Relaxed surfaces of MgZnSe2 (P-4m2)

Miller indices refer to the conventional cell with roughly a = 4.2 Å, c = 5.9 Å. A slab's termination, or an adsorbate's site, needn't be the most stable one. Unless it was free, the lattice is the bulk crystal's, which may come from another functional.

A (112) slab (4 Mg, 8 Se and 4 Zn atoms), relaxed in r2SCAN+rVV10:
16
Lattice="5.7697 0 0 0 8.1929 0 0 0 20.57" pbc="T T F"
Se 4.448 2.038 6.998
Se 4.26 6.286 7.086
Mg 5.523 4.199 7.648
Zn 5.477 0.031 7.748
Mg 3.003 2.082 9.078
Zn 3.018 6.206 9.162
Se 1.536 8.187 9.31
Se 1.585 4.203 9.36
Se 4.47 6.155 11.21
Se 4.421 2.171 11.26
Zn 0.133 4.151 11.408
Mg 0.118 0.082 11.492
Zn 2.592 2.134 12.822
Mg 2.638 6.159 12.922
Se 1.376 4.072 13.484
Se 1.563 0.127 13.572

A (112) slab with H added as an adsorbate (1 H, 4 Mg, 8 Se and 4 Zn atoms, net moment 1 μB), relaxed in r2SCAN+rVV10 with the first 8 atoms held:
17
Lattice="5.7697 0 0 0 8.1929 0 0 0 20.57" pbc="T T F"
Se 4.448 2.038 5.748
Se 4.26 6.286 5.836
Mg 5.523 4.199 6.398
Zn 5.477 0.031 6.498
Mg 3.003 2.082 7.828
Zn 3.018 6.206 7.912
Se 1.585 4.203 8.11
Se 1.536 8.187 8.06
Se 4.4 2.176 9.998
Se 4.466 6.172 9.982
Zn 0.111 4.135 10.11
Mg 0.131 0.125 10.239
Mg 2.623 6.219 11.698
Zn 2.76 2.169 11.814
Se 1.552 0.189 12.332
Se 1.275 4.162 12.253
H 3.43 3.197 12.907

A (112) slab with H added as an adsorbate (1 H, 4 Mg, 8 Se and 4 Zn atoms, net moment 1 μB), relaxed in r2SCAN+rVV10 with the first 8 atoms held:
17
Lattice="5.7697 0 0 0 8.1929 0 0 0 20.57" pbc="T T F"
Se 4.448 2.038 5.748
Se 4.26 6.286 5.836
Mg 5.523 4.199 6.398
Zn 5.477 0.031 6.498
Mg 3.003 2.082 7.828
Zn 3.018 6.206 7.912
Se 1.585 4.203 8.11
Se 1.536 8.187 8.06
H 1.657 1.516 9.966
Se 4.436 2.209 10.006
Se 4.473 6.198 9.953
Zn 0.131 4.185 10.174
Mg 0.118 0.129 10.319
Zn 2.447 2.113 11.403
Mg 2.654 6.131 11.686
Se 1.367 4.069 12.245
Se 1.579 0.084 12.412

A (112) slab with H added as an adsorbate (1 H, 4 Mg, 8 Se and 4 Zn atoms, net moment 1 μB), relaxed in r2SCAN+rVV10 with the first 8 atoms held:
17
Lattice="5.7697 0 0 0 8.1929 0 0 0 20.57" pbc="T T F"
Se 4.448 2.038 5.748
Se 4.26 6.286 5.836
Mg 5.523 4.199 6.398
Zn 5.477 0.031 6.498
Mg 3.003 2.082 7.828
Zn 3.018 6.206 7.912
Se 1.585 4.203 8.11
Se 1.536 8.187 8.06
Se 4.433 2.169 10.006
Se 4.487 6.145 9.957
Zn 0.168 4.137 10.172
Mg 0.145 0.084 10.264
Zn 2.617 2.15 11.591
Mg 2.739 6.177 11.866
Se 1.393 4.086 12.238
H 4.647 6.212 12.249
Se 1.573 0.154 12.335

A (112) slab with O added as an adsorbate (4 Mg, 1 O, 8 Se and 4 Zn atoms), relaxed in r2SCAN+rVV10 with the first 8 atoms held:
17
Lattice="5.7697 0 0 0 8.1929 0 0 0 20.57" pbc="T T F"
Se 4.448 2.038 5.748
Se 4.26 6.286 5.836
Mg 5.523 4.199 6.398
Zn 5.477 0.031 6.498
Mg 3.003 2.082 7.828
Zn 3.018 6.206 7.912
Se 1.585 4.203 8.11
Se 1.536 8.187 8.06
Se 4.46 2.165 10.025
Se 4.422 6.125 9.964
Mg 0.088 0.021 10.216
Zn 0.163 4.168 10.156
O 1.361 7.731 11.542
Mg 2.584 6.24 11.683
Zn 2.837 2.316 11.782
Se 1.374 4.115 12.257
Se 2.216 0.32 12.999

A (112) slab with O added as an adsorbate (4 Mg, 1 O, 8 Se and 4 Zn atoms), relaxed in r2SCAN+rVV10 with the first 8 atoms held:
17
Lattice="5.7697 0 0 0 8.1929 0 0 0 20.57" pbc="T T F"
Se 4.448 2.038 5.748
Se 4.26 6.286 5.836
Mg 5.523 4.199 6.398
Zn 5.477 0.031 6.498
Mg 3.003 2.082 7.828
Zn 3.018 6.206 7.912
Se 1.585 4.203 8.11
Se 1.536 8.187 8.06
Se 4.515 2.12 9.92
Zn 0.044 4.202 10.05
Se 4.41 6.211 9.968
Mg 0.231 0.053 10.29
Zn 2.916 2.109 11.698
Mg 2.704 5.952 11.82
O 2.66 3.963 12.225
Se 1.747 0.156 12.34
Se 0.812 4.323 12.346

A (112) slab with O added as an adsorbate (4 Mg, 1 O, 8 Se and 4 Zn atoms), relaxed in r2SCAN+rVV10 with the first 8 atoms held:
17
Lattice="5.7697 0 0 0 8.1929 0 0 0 20.57" pbc="T T F"
Se 4.448 2.038 5.748
Se 4.26 6.286 5.836
Mg 5.523 4.199 6.398
Zn 5.477 0.031 6.498
Mg 3.003 2.082 7.828
Zn 3.018 6.206 7.912
Se 1.585 4.203 8.11
Se 1.536 8.187 8.06
Se 4.493 6.189 9.877
Se 4.393 2.218 10.073
Zn 0.124 4.208 10.102
Mg 0.122 0.109 10.278
Zn 2.494 2.435 11.535
Mg 2.983 6.042 11.859
Se 1.248 4.322 12.238
Se 1.481 0.516 12.495
O 2.96 7.726 12.628

A (112) slab with S added as an adsorbate (4 Mg, 1 S, 8 Se and 4 Zn atoms), relaxed in r2SCAN+rVV10 with the first 8 atoms held:
17
Lattice="5.7697 0 0 0 8.1929 0 0 0 20.57" pbc="T T F"
Se 4.448 2.038 5.748
Se 4.26 6.286 5.836
Mg 5.523 4.199 6.398
Zn 5.477 0.031 6.498
Mg 3.003 2.082 7.828
Zn 3.018 6.206 7.912
Se 1.585 4.203 8.11
Se 1.536 8.187 8.06
Se 4.499 2.142 9.937
Se 4.394 6.198 9.977
Zn 0.087 4.194 10.078
Mg 0.195 0.056 10.258
Zn 2.983 2.065 11.784
Mg 2.698 6.163 11.88
Se 1.632 0.224 12.347
Se 0.701 4.529 12.413
S 2.83 3.971 13.03

A (112) slab with S added as an adsorbate (4 Mg, 1 S, 8 Se and 4 Zn atoms), relaxed in r2SCAN+rVV10 with the first 8 atoms held:
17
Lattice="5.7697 0 0 0 8.1929 0 0 0 20.57" pbc="T T F"
Se 4.448 2.038 5.748
Se 4.26 6.286 5.836
Mg 5.523 4.199 6.398
Zn 5.477 0.031 6.498
Mg 3.003 2.082 7.828
Zn 3.018 6.206 7.912
Se 1.585 4.203 8.11
Se 1.536 8.187 8.06
Se 4.433 6.202 9.931
Zn 5.752 4.171 9.972
Se 4.389 2.117 10.078
Mg 0.26 0.01 10.327
Zn 2.646 2.039 11.792
Se 1.24 4.194 12.08
Mg 3.348 5.98 12.22
Se 1.773 8.138 12.419
S 5.061 4.32 13.242

A (112) slab with S added as an adsorbate (4 Mg, 1 S, 8 Se and 4 Zn atoms), relaxed in r2SCAN+rVV10 with the first 8 atoms held:
17
Lattice="5.7697 0 0 0 8.1929 0 0 0 20.57" pbc="T T F"
Se 4.448 2.038 5.748
Se 4.26 6.286 5.836
Mg 5.523 4.199 6.398
Zn 5.477 0.031 6.498
Mg 3.003 2.082 7.828
Zn 3.018 6.206 7.912
Se 1.585 4.203 8.11
Se 1.536 8.187 8.06
Se 4.508 2.228 9.949
Se 4.514 6.139 9.868
Zn 0.215 4.205 10.14
Mg 0.097 0.068 10.396
Zn 2.776 2.389 11.554
Mg 2.973 6.05 11.808
Se 1.404 4.15 12.275
Se 2.118 0.189 12.359
S 5.696 0.016 12.842

A (112) slab (4 Mg, 8 Se and 4 Zn atoms), relaxed in r2SCAN+rVV10 with the first 8 atoms held:
16
Lattice="5.7697 0 0 0 8.1929 0 0 0 20.57" pbc="T T F"
Se 4.448 2.038 5.748
Se 4.26 6.286 5.836
Mg 5.523 4.199 6.398
Zn 5.477 0.031 6.498
Mg 3.003 2.082 7.828
Zn 3.018 6.206 7.912
Se 1.585 4.203 8.11
Se 1.536 8.187 8.06
Se 4.406 2.167 10.017
Se 4.463 6.149 9.958
Mg 0.109 0.081 10.233
Zn 0.132 4.143 10.158
Zn 2.57 2.123 11.578
Mg 2.632 6.145 11.675
Se 1.36 4.064 12.239
Se 1.546 0.111 12.318
